Relaxed structures from a DFT study of Ti(NMe2)4 adsorbed on bare anatase TiO2(101)

They can include metastable forms and reference structures, such as a clean host or a free molecule. Learned potentials proposed many of the starting structures, and made any amorphous part.

A slab (C8H24N4O160Ti81), relaxed in r2SCAN+rVV10 with the first 60 atoms held:
277
Lattice="15.2732 0 0 -6.3596 12.6643 0 0 0 37" pbc="T T F"
O 1.022 1.132 5
O 8.659 1.132 5
O -1.777 3.665 5
O 5.859 3.665 5
O 3.06 6.198 5
O 10.697 6.198 5
O 0.261 8.731 5
O 7.897 8.731 5
O -2.538 11.264 5
O 5.098 11.264 5
O 3.832 1.424 5.66
O 11.469 1.424 5.66
O 1.033 3.957 5.66
O 8.669 3.957 5.66
O -1.767 6.49 5.66
O 5.87 6.49 5.66
O 3.071 9.023 5.66
O 10.707 9.023 5.66
O 0.272 11.556 5.66
O 7.908 11.556 5.66
Ti 2.092 2.314 5.878
Ti 9.729 2.314 5.878
Ti -0.707 4.847 5.878
Ti 6.929 4.847 5.878
Ti -3.506 7.38 5.878
Ti 4.13 7.38 5.878
Ti 1.331 9.913 5.878
Ti 8.968 9.913 5.878
Ti -1.468 12.445 5.878
Ti 6.168 12.445 5.878
Ti 0.23 0.257 6.408
Ti 7.866 0.257 6.408
O 6.208 1.238 6.402
O 13.845 1.238 6.402
Ti 5.067 2.79 6.408
Ti 12.704 2.79 6.408
O 3.409 3.77 6.402
O 11.046 3.77 6.402
Ti 2.268 5.323 6.408
Ti 9.905 5.323 6.408
O 0.61 6.303 6.402
O 8.247 6.303 6.402
Ti -0.531 7.856 6.408
Ti 7.105 7.856 6.408
O -2.189 8.836 6.402
O 5.447 8.836 6.402
Ti -3.331 10.389 6.408
Ti 4.306 10.389 6.408
O -4.988 11.369 6.402
O 2.648 11.369 6.402
O 1.455 1.611 7.378
O 9.092 1.611 7.378
O -1.344 4.144 7.378
O 6.293 4.144 7.378
O 3.494 6.676 7.378
O 11.13 6.676 7.378
O 0.694 9.209 7.378
O 8.331 9.209 7.378
O -2.105 11.742 7.378
O 5.532 11.742 7.378
O 4.783 2.472 8.448
O 1.985 5.008 8.446
O 9.621 5.003 8.449
O -0.813 7.541 8.449
O 6.822 7.538 8.448
O -3.615 10.076 8.45
O 4.02 10.073 8.45
O 8.856 12.606 8.446
O 12.415 2.471 8.458
O 1.217 12.602 8.464
Ti 1.115 1.24 9.32
Ti 8.741 1.219 9.303
Ti -1.697 3.752 9.317
Ti 5.96 3.768 9.32
Ti 3.161 6.301 9.32
Ti 10.791 6.3 9.32
Ti 0.358 8.836 9.32
Ti 7.993 8.839 9.321
Ti -2.443 11.373 9.319
Ti 5.192 11.373 9.32
O 2.784 0.267 9.385
O 10.414 0.263 9.39
O -0.018 2.799 9.385
O 7.622 2.793 9.387
O 4.826 5.333 9.382
O 12.458 5.33 9.387
O 2.025 7.866 9.384
O 9.661 7.867 9.384
O -0.777 10.399 9.389
O 6.858 10.397 9.384
O 5.189 0.112 9.932
O 12.822 0.111 9.925
O 2.39 2.645 9.923
O 10.027 2.643 9.929
O -0.407 5.181 9.916
O 7.231 5.174 9.924
O -3.207 7.71 9.918
O 4.432 7.711 9.927
O 1.628 10.243 9.932
O 9.267 10.245 9.924
Ti 4.044 1.666 9.987
Ti 11.668 1.657 10.029
Ti 1.24 4.2 9.982
Ti 8.891 4.186 9.99
Ti -1.55 6.721 9.983
Ti 6.09 6.724 9.986
Ti -4.35 9.256 9.986
Ti 3.285 9.257 9.987
Ti 0.468 11.775 10.042
Ti 8.12 11.794 9.983
O 0.4 0.45 10.841
O 5.244 2.985 10.844
O 2.447 5.515 10.841
O 10.076 5.515 10.843
O 7.282 8.048 10.844
O -0.36 8.061 10.848
O -3.145 10.58 10.849
O 4.478 10.586 10.849
O 8.046 0.446 10.855
O 12.876 2.979 10.851
O 0.964 3.89 11.944
O -1.827 6.421 11.943
O 2.997 8.952 11.948
O 10.646 8.953 11.946
O 3.773 1.349 11.951
O 11.396 1.337 11.984
O 8.603 3.881 11.958
O 5.809 6.413 11.953
O 0.198 11.477 11.998
O 7.832 11.486 11.95
Ti 0.114 0.146 12.806
Ti 7.75 0.121 12.76
Ti 12.57 2.64 12.809
Ti 4.973 2.669 12.807
Ti 2.172 5.198 12.803
Ti 9.796 5.199 12.81
Ti -0.627 7.742 12.8
Ti 6.998 7.742 12.807
Ti -3.435 10.285 12.798
Ti 4.203 10.285 12.799
O 6.623 1.686 12.874
O 14.245 1.685 12.879
O 3.823 4.219 12.872
O 11.451 4.216 12.867
O 1.022 6.758 12.861
O 8.651 6.751 12.872
O -1.78 9.292 12.915
O 5.856 9.291 12.867
O -4.58 11.822 12.87
O 3.047 11.815 12.901
O 1.382 1.542 13.381
O 9.024 1.536 13.424
O -1.413 4.067 13.403
O 6.227 4.064 13.416
O 3.43 6.596 13.406
O 11.063 6.599 13.389
O 8.264 9.133 13.402
O 5.452 11.661 13.448
Ti 3.045 0.573 13.47
Ti 0.243 3.106 13.464
Ti 7.902 3.085 13.485
Ti -2.544 5.614 13.452
Ti 5.1 5.625 13.476
Ti 2.295 8.153 13.464
Ti 9.928 8.153 13.461
O 0.62 9.129 13.454
Ti 7.128 10.697 13.473
O -2.183 11.666 13.45
Ti 10.657 0.553 13.593
Ti -0.553 10.652 13.636
O 4.24 1.861 14.348
O 1.435 4.391 14.338
O -1.368 6.921 14.338
O 3.475 9.447 14.339
O -4.172 9.457 14.338
O 8.302 11.996 14.344
O 11.863 1.874 14.367
O 9.074 4.392 14.357
O 6.268 6.928 14.351
O 0.69 12.026 14.372
O 2.672 0.264 15.404
O -0.066 2.727 15.413
O 7.554 2.74 15.43
O 4.765 5.258 15.426
O 12.387 5.271 15.392
O 1.985 7.77 15.41
O 9.615 7.789 15.402
O 6.82 10.309 15.415
O 10.332 0.229 15.501
O -0.8 10.396 15.543
Ti 0.404 11.692 16.229
Ti -1.624 6.616 16.337
Ti -4.421 9.197 16.337
Ti 3.207 9.187 16.335
O 5.593 0.557 16.416
O 13.243 0.575 16.37
Ti 11.559 1.524 16.39
Ti 3.939 1.553 16.376
O 2.812 3.117 16.392
O 10.437 3.105 16.423
Ti 1.15 4.082 16.38
Ti 8.79 4.089 16.399
O 0.038 5.645 16.355
O 7.661 5.644 16.395
Ti 6.003 6.614 16.39
O -2.738 8.193 16.43
O 4.853 8.157 16.401
O 2.085 10.74 16.357
O 9.663 10.707 16.379
Ti 8.004 11.692 16.389
Ti -0.728 2.034 16.906
Ti 6.918 2.034 16.927
Ti 4.132 4.561 16.926
Ti 11.774 4.553 16.893
Ti 1.365 7.09 16.916
Ti 8.996 7.11 16.912
Ti 6.172 9.609 16.906
Ti -4.301 12.172 16.887
O -3.217 10.588 17.003
O 12.829 2.924 17.127
O 10.035 5.458 17.149
O 7.238 7.979 17.149
O 4.443 10.508 17.095
Ti 3.321 12.146 17.142
O 0.318 0.383 17.163
O 7.965 0.414 17.159
O 5.171 2.909 17.163
O 2.394 5.454 17.176
O -0.39 7.937 17.197
Ti -1.547 9.497 17.335
O 3.15 0.671 17.791
O 10.882 0.683 17.849
O 0.352 3.218 17.79
O 7.983 3.218 17.815
O -2.399 5.715 17.758
O 5.21 5.736 17.807
O 10.064 8.308 17.771
O 2.377 8.351 17.781
O 7.208 10.816 17.802
O -0.113 10.797 17.938
H 5.81 0.512 18.804
N -2.144 9.308 19.139
N 2.787 11.687 19.326
H -2.019 7.213 19.35
H -2.416 11.386 19.356
H 0.174 7.862 19.479
H 3.768 9.809 19.517
Ti 0.871 10.871 19.521
H 8.56 1.052 19.598
H 4.845 11.227 19.55
H -3.586 7.912 19.752
C -2.502 8.072 19.807
H -3.826 10.388 19.773
C -2.726 10.448 19.814
C 5.791 0.66 19.886
C 3.871 10.837 19.866
C 9.221 0.314 20.049
H 10.239 0.709 20.001
H 4.739 0.825 20.149
H 6.351 1.57 20.146
H 1.686 7.376 20.284
C 0.766 7.968 20.385
N 1.084 9.359 20.621
N -0.036 12.156 20.565
H -2.215 8.123 20.866
H -2.431 10.463 20.871
H 3.863 10.844 20.96
H 8.947 0.186 21.103
H 0.186 7.556 21.22
H 2.695 8.949 21.917
C 1.771 9.539 21.884
C -0.29 12.218 21.986
H 2.037 10.586 22.052
H -1.358 12.389 22.174
H 6.619 0.382 22.455
H -0.008 11.291 22.479
H 1.136 9.218 22.721

The free adsorbate (C8H24N4Ti), relaxed in r2SCAN+rVV10:
37
C8H24N4Ti
Ti -0.006 -0.007 -0.005
C 0.905 2.569 -1.001
N 1.246 1.171 -0.848
C 2.515 0.847 -1.453
H 1.646 3.22 -0.513
H 0.861 2.864 -2.061
H -0.07 2.78 -0.553
H 2.519 1.072 -2.531
H 2.738 -0.214 -1.332
H 3.336 1.423 -1.001
C -1.989 0.574 -1.991
N -1.783 0.414 -0.567
C -2.97 0.692 0.201
H -2.321 1.593 -2.242
H -1.061 0.383 -2.54
H -2.751 -0.123 -2.372
H -2.771 0.569 1.266
H -3.797 0.02 -0.074
H -3.326 1.721 0.038
C 1.543 -2.441 0.189
N 0.408 -1.821 -0.458
C -0.303 -2.736 -1.317
H 2.043 -1.732 0.855
H 2.286 -2.792 -0.544
H 1.243 -3.312 0.791
H -1.158 -2.242 -1.779
H 0.344 -3.123 -2.119
H -0.678 -3.608 -0.759
C 0.781 1.269 2.643
N 0.11 0.241 1.886
C -0.485 -0.77 2.733
H 1.225 2.006 1.973
H 0.087 1.791 3.318
H 1.585 0.851 3.269
H -0.968 -1.545 2.13
H 0.265 -1.261 3.371
H -1.249 -0.342 3.4
